Relaxed point defects in Fe4SiCo3 (R-3m)

Each is one defect in a periodic cell, named by the atoms that it adds and removes. Nearby atoms may have rearranged, and its site needn't be the most stable one. Unless it was free, the lattice is the bulk crystal's, which may come from another functional.

Cu in place of one Fe atom (Co24CuFe31Si8, net moment 118.7 μB), relaxed in r2SCAN:
64
Lattice="7.964 -4.598 -3.2517 -7.964 -4.598 -3.2517 0 9.196 -3.2517" pbc="T T T"
Co -1.974 -1.14 -8.139
Fe 0.004 -6.872 -7.32
Fe -1.99 -3.446 -7.315
Fe -3.979 -0.001 -7.315
Si 0.004 0.002 -7.277
Fe -5.95 3.439 -7.32
Fe 5.958 3.44 -7.319
Co -1.991 -5.739 -6.502
Fe -3.978 -2.297 -6.501
Co 0.004 -2.297 -6.502
Co -5.965 1.145 -6.502
Co -1.987 1.152 -6.502
Co 1.995 1.152 -6.501
Fe -3.977 -4.593 -5.689
Si 0.004 -4.597 -5.686
Fe 3.985 -4.593 -5.689
Fe -5.966 -1.148 -5.689
Fe -1.988 -1.148 -5.69
Fe 1.996 -1.148 -5.69
Fe 5.974 -1.148 -5.689
Si -3.979 2.302 -5.686
Fe 0.004 2.302 -5.69
Si 3.987 2.302 -5.686
Fe -1.985 5.748 -5.689
Fe 1.993 5.747 -5.689
Fe -3.978 -6.895 -4.876
Co 0.004 -6.91 -4.887
Co -5.982 -3.454 -4.865
Co -1.987 -3.445 -4.876
Co 1.994 -3.445 -4.876
Fe -7.96 0.002 -4.876
Co -3.977 0.002 -4.876
Fe 0.004 0.002 -4.876
Co 3.985 0.002 -4.876
Co -1.987 3.45 -4.876
Co 1.994 3.45 -4.876
Co -5.983 3.458 -4.887
Fe -1.985 -5.743 -4.063
Fe 1.993 -5.743 -4.063
Si -3.979 -2.297 -4.065
Fe 0.004 -2.298 -4.062
Si 3.987 -2.297 -4.066
Fe -5.966 1.152 -4.063
Fe -1.988 1.152 -4.062
Fe 1.996 1.152 -4.062
Fe -3.977 4.597 -4.063
Si 0.004 4.601 -4.066
Cu -7.96 -4.596 -3.25
Co -3.971 -4.596 -3.25
Fe 0.004 -4.596 -3.25
Co 3.978 -4.596 -3.25
Co -5.965 -1.141 -3.25
Co -1.987 -1.147 -3.25
Co 1.995 -1.147 -3.251
Fe -3.978 2.301 -3.25
Co 0.004 2.301 -3.251
Co -1.991 5.743 -3.25
Si 0.004 0.002 -2.474
Fe -5.949 -3.435 -2.433
Fe 5.957 -3.435 -2.433
Fe 0.004 6.877 -2.433
Fe -3.979 -2.297 -1.624
Co 0.004 -2.281 -1.614
Co -1.974 1.144 -1.614

Cu in place of one Co atom (Co23CuFe32Si8, net moment 118.7 μB), relaxed in r2SCAN:
64
Lattice="7.964 -4.598 -3.2517 -7.964 -4.598 -3.2517 0 9.196 -3.2517" pbc="T T T"
Fe 1.966 1.15 -8.938
Fe -3.982 2.317 -8.11
Fe 1.987 -3.45 -7.315
Si 0 -0.002 -7.317
Fe 3.982 -0.005 -7.3
Fe 1.996 3.445 -7.316
Fe 5.968 3.445 -7.316
Co 1.988 -5.747 -6.503
Co 0 -2.299 -6.503
Co -1.988 1.149 -6.503
Co 1.99 1.148 -6.502
Si 0 -4.596 -5.69
Fe -1.987 -1.148 -5.691
Fe 1.99 -1.15 -5.688
Fe 5.974 -1.15 -5.688
Si -3.982 2.269 -5.677
Fe 0.004 2.299 -5.69
Si 3.982 2.297 -5.703
Fe 7.96 2.299 -5.69
Fe -1.966 5.748 -5.686
Co 0 -6.897 -4.877
Co -5.972 -3.45 -4.875
Co -1.992 -3.45 -4.875
Co 1.995 -3.449 -4.878
Co 5.969 -3.449 -4.878
Co -3.982 0 -4.877
Fe 0.002 0 -4.877
Co 3.982 0 -4.877
Co -5.972 3.45 -4.88
Co -1.992 3.45 -4.88
Co 1.995 3.449 -4.877
Co 5.969 3.449 -4.877
Fe -1.966 -5.748 -4.069
Si -3.982 -2.269 -4.078
Fe 0.004 -2.299 -4.065
Si 3.982 -2.297 -4.052
Fe 7.96 -2.299 -4.065
Fe -1.987 1.148 -4.064
Fe 1.99 1.15 -4.067
Fe 5.974 1.15 -4.067
Si 0 4.596 -4.065
Fe 3.982 4.601 -4.066
Cu -3.982 -4.598 -3.252
Fe 0.015 -4.598 -3.252
Co 3.982 -4.598 -3.252
Fe 7.949 -4.598 -3.252
Co -1.988 -1.149 -3.252
Co 1.99 -1.148 -3.253
Co 5.974 -1.148 -3.253
Fe -3.982 2.299 -3.251
Co 0 2.299 -3.252
Fe 3.982 2.299 -3.252
Co -1.99 5.746 -3.25
Co 1.988 5.747 -3.252
Fe 3.982 0.005 -2.455
Fe 1.996 -3.445 -2.439
Fe 5.968 -3.445 -2.439
Fe -3.982 -0.003 -2.438
Si 0 0.002 -2.438
Fe 1.987 3.45 -2.44
Fe -3.982 -2.317 -1.645
Co 0 -2.299 -1.626
Fe -0.002 4.598 -1.626
Fe 1.966 -1.15 -0.817

Cu in place of one Si atom (Co24CuFe32Si7, net moment 121.2 μB), relaxed in r2SCAN:
64
Lattice="7.964 -4.598 -3.2517 -7.964 -4.598 -3.2517 0 9.196 -3.2517" pbc="T T T"
Fe 0.004 -2.292 -8.918
Fe -1.983 1.15 -8.917
Fe 1.992 1.15 -8.918
Fe -1.987 -3.446 -7.315
Fe -3.978 0.002 -7.315
Cu 0.004 0.002 -7.315
Fe -3.981 -2.299 -6.5
Co 0.004 -2.333 -6.478
Co -2.019 1.17 -6.478
Co 2.026 1.17 -6.478
Fe -3.98 -4.596 -5.689
Si 0.004 -4.596 -5.689
Fe -5.97 -1.149 -5.689
Fe -1.983 -1.145 -5.712
Fe 1.992 -1.145 -5.712
Si -3.978 2.301 -5.689
Fe 0.004 2.297 -5.712
Si 3.986 2.301 -5.689
Fe -3.981 -6.893 -4.878
Co 0.004 -6.858 -4.9
Co -5.972 -3.448 -4.868
Co -1.992 -3.447 -4.874
Co 1.999 -3.447 -4.874
Co 5.979 -3.448 -4.868
Fe -7.96 -0.002 -4.878
Co -3.981 -0.002 -4.874
Fe 0.004 0.002 -4.87
Co 3.989 -0.002 -4.874
Co -5.937 3.433 -4.9
Co 5.946 3.433 -4.9
Co -1.986 3.455 -4.874
Co 1.993 3.455 -4.874
Co 0.004 6.902 -4.868
Fe -5.97 -5.745 -4.065
Fe -1.987 -5.745 -4.063
Fe 1.995 -5.745 -4.063
Fe -7.96 -2.298 -4.065
Si -3.978 -2.297 -4.063
Fe 0.004 -2.296 -4.061
Si 3.986 -2.297 -4.063
Fe -5.969 1.152 -4.063
Fe -1.986 1.151 -4.061
Fe 1.994 1.151 -4.061
Fe -3.978 4.6 -4.063
Si 0.004 4.6 -4.063
Co -3.975 -4.592 -3.253
Co 3.983 -4.592 -3.252
Co -5.964 -1.146 -3.253
Co -1.985 -1.146 -3.258
Co 1.992 -1.146 -3.258
Co 5.972 -1.146 -3.253
Co 0.004 2.298 -3.258
Co -1.986 5.745 -3.252
Co 1.993 5.745 -3.253
Fe 0.004 -4.592 -3.248
Fe -3.975 2.299 -3.248
Fe -1.987 -3.445 -2.437
Fe 1.994 -3.445 -2.437
Fe -3.977 0.002 -2.437
Si 0.004 0.002 -2.437
Fe -1.987 3.449 -2.437
Fe -3.975 -2.295 -1.627
Fe -1.986 -1.147 -0.814
Fe 0.004 0.002 -0.005
